Relaxed structures from a DFT study of N2O adsorbed on bare Ge(100), with buckled dimers (p(2×2))

They can include metastable forms and reference structures, such as a clean host or a free molecule. Learned potentials proposed many of the starting structures, and made any amorphous part.

A slab (Ge56H16N2O), relaxed in r2SCAN+rVV10 with the first 32 atoms held:
75
Lattice="11.3135 0 0 0 11.3135 0 0 0 27" pbc="T T F"
H 3.683 0.842 5.007
H 9.322 0.855 5
H 4.815 1.974 5.007
H 10.459 1.992 5
H 0.855 3.665 5
H 6.498 3.683 5.007
H 1.992 4.802 5
H 7.63 4.815 5.007
H 3.665 6.511 5
H 9.34 6.498 5.007
H 4.802 7.649 5
H 10.472 7.63 5.007
H 0.842 9.34 5.007
H 6.511 9.322 5
H 1.974 10.472 5.007
H 7.649 10.459 5
Ge 2.828 0 5.938
Ge 8.485 0 5.938
Ge 0 2.828 5.938
Ge 5.657 2.828 5.938
Ge 2.828 5.657 5.938
Ge 8.485 5.657 5.938
Ge 0 8.485 5.938
Ge 5.657 8.485 5.938
Ge 1.414 1.414 7.353
Ge 7.071 1.414 7.353
Ge 4.243 4.243 7.353
Ge 9.899 4.243 7.353
Ge 1.414 7.071 7.353
Ge 7.071 7.071 7.353
Ge 4.243 9.899 7.353
Ge 9.899 9.899 7.353
Ge 11.306 0.008 8.761
Ge 8.533 2.782 8.758
Ge 2.781 2.876 8.759
Ge 0.005 5.651 8.761
Ge 5.65 5.664 8.761
Ge 2.875 8.44 8.759
Ge 8.439 8.531 8.761
Ge 5.665 11.303 8.759
Ge 4.216 1.433 10.073
Ge 7.098 4.218 10.077
Ge 9.872 7.093 10.084
Ge 1.437 9.874 10.079
Ge 9.923 1.393 10.264
Ge 1.388 4.266 10.263
Ge 4.265 7.05 10.262
Ge 7.05 9.924 10.264
Ge 2.825 0.002 11.465
Ge 5.658 2.82 11.451
Ge 8.479 5.658 11.473
Ge 0 8.484 11.467
Ge 8.486 0.004 11.722
Ge 11.309 2.834 11.726
Ge 2.826 5.66 11.717
Ge 5.657 8.487 11.72
Ge 4.222 4.083 13.023
Ge 1.568 1.453 13.06
Ge 7.106 1.577 13.059
Ge 9.741 4.215 13.069
Ge 7.224 7.109 13.06
Ge 1.445 7.224 13.06
Ge 9.87 9.75 13.058
Ge 4.093 9.873 13.054
Ge 4.968 0.699 13.831
Ge 10.619 6.354 13.846
Ge 0.695 10.627 13.843
Ge 6.34 4.978 13.861
Ge 3.286 2.393 14.655
Ge 8.04 3.272 14.691
Ge 8.927 8.048 14.673
Ge 2.388 8.936 14.662
N 4.846 5.844 16.24
O 2.55 5.671 16.3
N 3.722 5.76 16.275

A slab (Ge56H16N2O), relaxed in r2SCAN+rVV10 with the first 32 atoms held:
75
Lattice="11.3135 0 0 0 11.3135 0 0 0 27" pbc="T T F"
H 3.683 0.842 5.007
H 9.322 0.855 5
H 4.815 1.974 5.007
H 10.459 1.992 5
H 0.855 3.665 5
H 6.498 3.683 5.007
H 1.992 4.802 5
H 7.63 4.815 5.007
H 3.665 6.511 5
H 9.34 6.498 5.007
H 4.802 7.649 5
H 10.472 7.63 5.007
H 0.842 9.34 5.007
H 6.511 9.322 5
H 1.974 10.472 5.007
H 7.649 10.459 5
Ge 2.828 0 5.938
Ge 8.485 0 5.938
Ge 0 2.828 5.938
Ge 5.657 2.828 5.938
Ge 2.828 5.657 5.938
Ge 8.485 5.657 5.938
Ge 0 8.485 5.938
Ge 5.657 8.485 5.938
Ge 1.414 1.414 7.353
Ge 7.071 1.414 7.353
Ge 4.243 4.243 7.353
Ge 9.899 4.243 7.353
Ge 1.414 7.071 7.353
Ge 7.071 7.071 7.353
Ge 4.243 9.899 7.353
Ge 9.899 9.899 7.353
Ge 11.305 0.007 8.761
Ge 8.531 2.78 8.759
Ge 2.783 2.874 8.76
Ge 0.01 5.649 8.759
Ge 5.65 5.664 8.761
Ge 2.874 8.439 8.759
Ge 8.438 8.532 8.76
Ge 5.663 11.308 8.762
Ge 4.22 1.442 10.084
Ge 7.095 4.215 10.077
Ge 9.881 7.097 10.074
Ge 1.439 9.877 10.079
Ge 9.92 1.39 10.264
Ge 1.39 4.263 10.264
Ge 4.264 7.048 10.262
Ge 7.047 9.925 10.264
Ge 2.83 -0.001 11.467
Ge 5.655 2.834 11.473
Ge 8.493 5.655 11.452
Ge 11.312 8.489 11.466
Ge 8.479 0.005 11.726
Ge 11.309 2.828 11.722
Ge 2.827 5.657 11.72
Ge 5.654 8.487 11.717
Ge 7.23 7.091 13.024
Ge 1.564 1.443 13.058
Ge 7.098 1.573 13.069
Ge 4.205 4.089 13.06
Ge 9.737 4.207 13.059
Ge 1.44 7.221 13.054
Ge 9.86 9.745 13.061
Ge 4.089 9.868 13.061
Ge 4.959 0.694 13.846
Ge 10.615 6.345 13.831
Ge 0.687 10.618 13.843
Ge 6.335 4.973 13.861
Ge 3.266 2.386 14.673
Ge 8.041 3.273 14.691
Ge 8.92 8.027 14.656
Ge 2.378 8.925 14.663
N 5.464 6.468 16.238
N 5.548 7.593 16.272
O 5.635 8.765 16.297

A slab (Ge56H16N2O), relaxed in r2SCAN+rVV10 with the first 32 atoms held:
75
Lattice="11.3135 0 0 0 11.3135 0 0 0 27" pbc="T T F"
H 3.683 0.842 5.007
H 9.322 0.855 5
H 4.815 1.974 5.007
H 10.459 1.992 5
H 0.855 3.665 5
H 6.498 3.683 5.007
H 1.992 4.802 5
H 7.63 4.815 5.007
H 3.665 6.511 5
H 9.34 6.498 5.007
H 4.802 7.649 5
H 10.472 7.63 5.007
H 0.842 9.34 5.007
H 6.511 9.322 5
H 1.974 10.472 5.007
H 7.649 10.459 5
Ge 2.828 0 5.938
Ge 8.485 0 5.938
Ge 0 2.828 5.938
Ge 5.657 2.828 5.938
Ge 2.828 5.657 5.938
Ge 8.485 5.657 5.938
Ge 0 8.485 5.938
Ge 5.657 8.485 5.938
Ge 1.414 1.414 7.353
Ge 7.071 1.414 7.353
Ge 4.243 4.243 7.353
Ge 9.899 4.243 7.353
Ge 1.414 7.071 7.353
Ge 7.071 7.071 7.353
Ge 4.243 9.899 7.353
Ge 9.899 9.899 7.353
Ge 11.306 0.009 8.759
Ge 8.531 2.783 8.76
Ge 2.782 2.875 8.759
Ge 0.007 5.65 8.761
Ge 5.651 5.663 8.761
Ge 2.876 8.438 8.759
Ge 8.438 8.532 8.759
Ge 5.664 11.306 8.761
Ge 4.218 1.439 10.078
Ge 7.097 4.219 10.082
Ge 9.872 7.095 10.079
Ge 1.439 9.877 10.075
Ge 9.921 1.391 10.263
Ge 1.391 4.266 10.262
Ge 4.268 7.047 10.263
Ge 7.047 9.922 10.264
Ge 5.655 2.828 11.466
Ge 8.489 5.654 11.472
Ge -0.001 8.49 11.457
Ge 2.83 11.312 11.464
Ge 0 2.829 11.719
Ge 2.831 5.654 11.719
Ge 5.661 8.48 11.723
Ge 8.485 11.312 11.721
Ge 1.44 7.229 13.035
Ge 1.566 1.445 13.052
Ge 7.103 1.567 13.058
Ge 4.214 4.089 13.06
Ge 9.746 4.207 13.06
Ge 7.228 7.1 13.066
Ge 9.865 9.742 13.057
Ge 4.09 9.864 13.056
Ge 4.965 0.689 13.837
Ge 6.352 4.961 13.846
Ge 0.689 10.623 13.829
Ge 10.628 6.341 13.858
Ge 3.273 2.377 14.662
Ge 8.044 3.268 14.675
Ge 8.931 8.044 14.685
Ge 2.373 8.933 14.656
N 2.903 5.619 16.207
O 0.599 5.573 16.345
N 1.782 5.596 16.28

A slab (Ge56H16N2O), relaxed in r2SCAN+rVV10 with the first 32 atoms held:
75
Lattice="11.3135 0 0 0 11.3135 0 0 0 27" pbc="T T F"
H 3.683 0.842 5.007
H 9.322 0.855 5
H 4.815 1.974 5.007
H 10.459 1.992 5
H 0.855 3.665 5
H 6.498 3.683 5.007
H 1.992 4.802 5
H 7.63 4.815 5.007
H 3.665 6.511 5
H 9.34 6.498 5.007
H 4.802 7.649 5
H 10.472 7.63 5.007
H 0.842 9.34 5.007
H 6.511 9.322 5
H 1.974 10.472 5.007
H 7.649 10.459 5
Ge 2.828 0 5.938
Ge 8.485 0 5.938
Ge 0 2.828 5.938
Ge 5.657 2.828 5.938
Ge 2.828 5.657 5.938
Ge 8.485 5.657 5.938
Ge 0 8.485 5.938
Ge 5.657 8.485 5.938
Ge 1.414 1.414 7.353
Ge 7.071 1.414 7.353
Ge 4.243 4.243 7.353
Ge 9.899 4.243 7.353
Ge 1.414 7.071 7.353
Ge 7.071 7.071 7.353
Ge 4.243 9.899 7.353
Ge 9.899 9.899 7.353
Ge 11.304 0.007 8.759
Ge 8.531 2.782 8.76
Ge 2.782 2.876 8.759
Ge 0.008 5.649 8.76
Ge 5.651 5.662 8.761
Ge 2.876 8.438 8.759
Ge 8.439 8.531 8.759
Ge 5.663 11.307 8.761
Ge 4.218 1.441 10.079
Ge 7.095 4.216 10.082
Ge 9.874 7.094 10.078
Ge 1.436 9.874 10.074
Ge 9.923 1.392 10.263
Ge 1.392 4.267 10.263
Ge 4.267 7.045 10.263
Ge 7.048 9.922 10.262
Ge 2.823 0.001 11.456
Ge 5.659 2.825 11.472
Ge 8.485 5.658 11.466
Ge 0.002 8.483 11.463
Ge 8.484 0 11.718
Ge 0.002 2.828 11.72
Ge 2.834 5.653 11.723
Ge 5.659 8.482 11.719
Ge 4.084 9.874 13.035
Ge 1.573 1.45 13.057
Ge 7.106 1.567 13.06
Ge 4.214 4.086 13.066
Ge 9.747 4.21 13.057
Ge 7.224 7.1 13.059
Ge 1.451 7.224 13.056
Ge 9.869 9.748 13.051
Ge 6.353 4.963 13.847
Ge 10.626 6.347 13.837
Ge 0.692 10.625 13.827
Ge 4.972 0.686 13.856
Ge 3.271 2.384 14.685
Ge 8.046 3.269 14.675
Ge 8.938 8.04 14.66
Ge 2.381 8.941 14.658
N 5.698 8.413 16.179
N 5.722 9.534 16.261
O 5.747 10.716 16.334

A slab (Ge56H16N2O), relaxed in r2SCAN+rVV10 with the first 32 atoms held:
75
Lattice="11.3135 0 0 0 11.3135 0 0 0 27" pbc="T T F"
H 3.683 0.842 5.007
H 9.322 0.855 5
H 4.815 1.974 5.007
H 10.459 1.992 5
H 0.855 3.665 5
H 6.498 3.683 5.007
H 1.992 4.802 5
H 7.63 4.815 5.007
H 3.665 6.511 5
H 9.34 6.498 5.007
H 4.802 7.649 5
H 10.472 7.63 5.007
H 0.842 9.34 5.007
H 6.511 9.322 5
H 1.974 10.472 5.007
H 7.649 10.459 5
Ge 2.828 0 5.938
Ge 8.485 0 5.938
Ge 0 2.828 5.938
Ge 5.657 2.828 5.938
Ge 2.828 5.657 5.938
Ge 8.485 5.657 5.938
Ge 0 8.485 5.938
Ge 5.657 8.485 5.938
Ge 1.414 1.414 7.353
Ge 7.071 1.414 7.353
Ge 4.243 4.243 7.353
Ge 9.899 4.243 7.353
Ge 1.414 7.071 7.353
Ge 7.071 7.071 7.353
Ge 4.243 9.899 7.353
Ge 9.899 9.899 7.353
Ge 5.662 0.004 8.759
Ge 11.303 0.011 8.762
Ge 8.53 2.783 8.766
Ge 2.798 2.867 8.76
Ge 5.649 5.665 8.759
Ge 11.311 5.65 8.758
Ge 2.873 8.44 8.757
Ge 8.446 8.516 8.76
Ge 4.244 1.455 10.11
Ge 7.089 4.223 10.09
Ge 9.861 7.07 10.106
Ge 1.439 9.876 10.077
Ge 1.385 4.258 10.229
Ge 7.055 9.929 10.229
Ge 9.92 1.393 10.27
Ge 4.265 7.048 10.256
Ge 2.832 0.001 11.467
Ge 5.685 2.85 11.523
Ge 8.469 5.627 11.517
Ge 11.311 8.484 11.465
Ge 0.006 2.845 11.706
Ge 2.793 5.659 11.683
Ge 5.653 8.519 11.681
Ge 8.466 11.309 11.706
Ge 1.559 1.446 13.046
Ge 4.105 4.054 13.03
Ge 7.26 7.201 13.018
Ge 9.864 9.754 13.046
Ge 7.12 1.541 13.094
Ge 9.772 4.191 13.092
Ge 1.448 7.225 13.051
Ge 4.088 9.861 13.054
Ge 4.964 0.679 13.814
Ge 10.631 6.348 13.811
Ge 0.688 10.623 13.824
Ge 5.99 5.323 13.907
Ge 3.263 2.346 14.682
Ge 8.961 8.047 14.674
Ge 2.38 8.929 14.658
Ge 8.287 3.027 14.868
O 6.982 4.339 14.941
N 5.29 6.991 16.375
N 5.762 7.719 17.04

A slab (Ge56H16N2O), relaxed in r2SCAN+rVV10 with the first 32 atoms held:
75
Lattice="11.3135 0 0 0 11.3135 0 0 0 27" pbc="T T F"
H 3.683 0.842 5.007
H 9.322 0.855 5
H 4.815 1.974 5.007
H 10.459 1.992 5
H 0.855 3.665 5
H 6.498 3.683 5.007
H 1.992 4.802 5
H 7.63 4.815 5.007
H 3.665 6.511 5
H 9.34 6.498 5.007
H 4.802 7.649 5
H 10.472 7.63 5.007
H 0.842 9.34 5.007
H 6.511 9.322 5
H 1.974 10.472 5.007
H 7.649 10.459 5
Ge 2.828 0 5.938
Ge 8.485 0 5.938
Ge 0 2.828 5.938
Ge 5.657 2.828 5.938
Ge 2.828 5.657 5.938
Ge 8.485 5.657 5.938
Ge 0 8.485 5.938
Ge 5.657 8.485 5.938
Ge 1.414 1.414 7.353
Ge 7.071 1.414 7.353
Ge 4.243 4.243 7.353
Ge 9.899 4.243 7.353
Ge 1.414 7.071 7.353
Ge 7.071 7.071 7.353
Ge 4.243 9.899 7.353
Ge 9.899 9.899 7.353
Ge 5.663 0.004 8.76
Ge 11.302 0.012 8.759
Ge 8.53 2.783 8.767
Ge 2.8 2.866 8.76
Ge 11.31 5.65 8.759
Ge 5.65 5.664 8.759
Ge 2.874 8.439 8.757
Ge 8.446 8.514 8.759
Ge 4.245 1.456 10.114
Ge 7.09 4.225 10.092
Ge 9.858 7.07 10.109
Ge 1.438 9.88 10.07
Ge 1.386 4.255 10.227
Ge 7.056 9.927 10.228
Ge 9.921 1.391 10.268
Ge 4.267 7.047 10.257
Ge 2.832 -0.001 11.465
Ge 5.691 2.85 11.529
Ge 8.468 5.622 11.524
Ge 0 8.488 11.456
Ge 0.008 2.843 11.703
Ge 2.793 5.657 11.68
Ge 5.656 8.517 11.683
Ge 8.47 11.304 11.705
Ge 1.558 1.44 13.045
Ge 4.104 4.057 13.034
Ge 1.444 7.23 13.03
Ge 7.263 7.205 13.03
Ge 9.867 9.747 13.045
Ge 7.126 1.535 13.097
Ge 9.774 4.184 13.091
Ge 4.087 9.857 13.05
Ge 4.967 0.673 13.81
Ge 10.636 6.341 13.817
Ge 0.691 10.614 13.825
Ge 5.985 5.329 13.913
Ge 3.266 2.337 14.675
Ge 8.968 8.048 14.687
Ge 2.382 8.915 14.653
Ge 8.298 3.02 14.869
O 6.986 4.324 14.917
N 0.796 5.464 16.352
N 1.801 5.371 16.771

A slab (Ge56H16N2O), relaxed in r2SCAN+rVV10 with the first 32 atoms held:
75
Lattice="11.3135 0 0 0 11.3135 0 0 0 27" pbc="T T F"
H 3.683 0.842 5.007
H 9.322 0.855 5
H 4.815 1.974 5.007
H 10.459 1.992 5
H 0.855 3.665 5
H 6.498 3.683 5.007
H 1.992 4.802 5
H 7.63 4.815 5.007
H 3.665 6.511 5
H 9.34 6.498 5.007
H 4.802 7.649 5
H 10.472 7.63 5.007
H 0.842 9.34 5.007
H 6.511 9.322 5
H 1.974 10.472 5.007
H 7.649 10.459 5
Ge 2.828 0 5.938
Ge 8.485 0 5.938
Ge 0 2.828 5.938
Ge 5.657 2.828 5.938
Ge 2.828 5.657 5.938
Ge 8.485 5.657 5.938
Ge 0 8.485 5.938
Ge 5.657 8.485 5.938
Ge 1.414 1.414 7.353
Ge 7.071 1.414 7.353
Ge 4.243 4.243 7.353
Ge 9.899 4.243 7.353
Ge 1.414 7.071 7.353
Ge 7.071 7.071 7.353
Ge 4.243 9.899 7.353
Ge 9.899 9.899 7.353
Ge 0.004 0.005 8.759
Ge 8.516 2.789 8.76
Ge 2.783 2.873 8.766
Ge 0.011 5.646 8.762
Ge 5.651 5.655 8.758
Ge 2.867 8.455 8.76
Ge 8.44 8.53 8.757
Ge 5.664 11.306 8.759
Ge 4.224 1.433 10.089
Ge 7.071 4.205 10.106
Ge 9.876 7.096 10.077
Ge 1.455 9.901 10.11
Ge 9.929 1.398 10.228
Ge 4.258 7.042 10.229
Ge 1.393 4.264 10.27
Ge 7.047 9.921 10.256
Ge 2.851 0.029 11.523
Ge 5.627 2.813 11.517
Ge 8.484 5.654 11.465
Ge 0.001 8.489 11.468
Ge 11.309 2.809 11.706
Ge 2.845 5.663 11.706
Ge 5.659 8.45 11.683
Ge 8.519 11.31 11.681
Ge 7.2 1.604 13.018
Ge 9.754 4.207 13.045
Ge 1.446 7.215 13.046
Ge 4.054 9.762 13.03
Ge 1.54 1.462 13.094
Ge 4.19 4.115 13.092
Ge 7.224 7.104 13.051
Ge 9.86 9.745 13.055
Ge 6.347 4.973 13.811
Ge 10.622 6.344 13.825
Ge 0.678 10.62 13.813
Ge 5.322 0.333 13.907
Ge 8.046 3.304 14.673
Ge 8.928 8.036 14.659
Ge 2.345 8.92 14.682
O 4.339 1.326 14.941
Ge 3.026 2.63 14.868
N 6.993 10.954 16.37
N 7.72 0.121 17.03
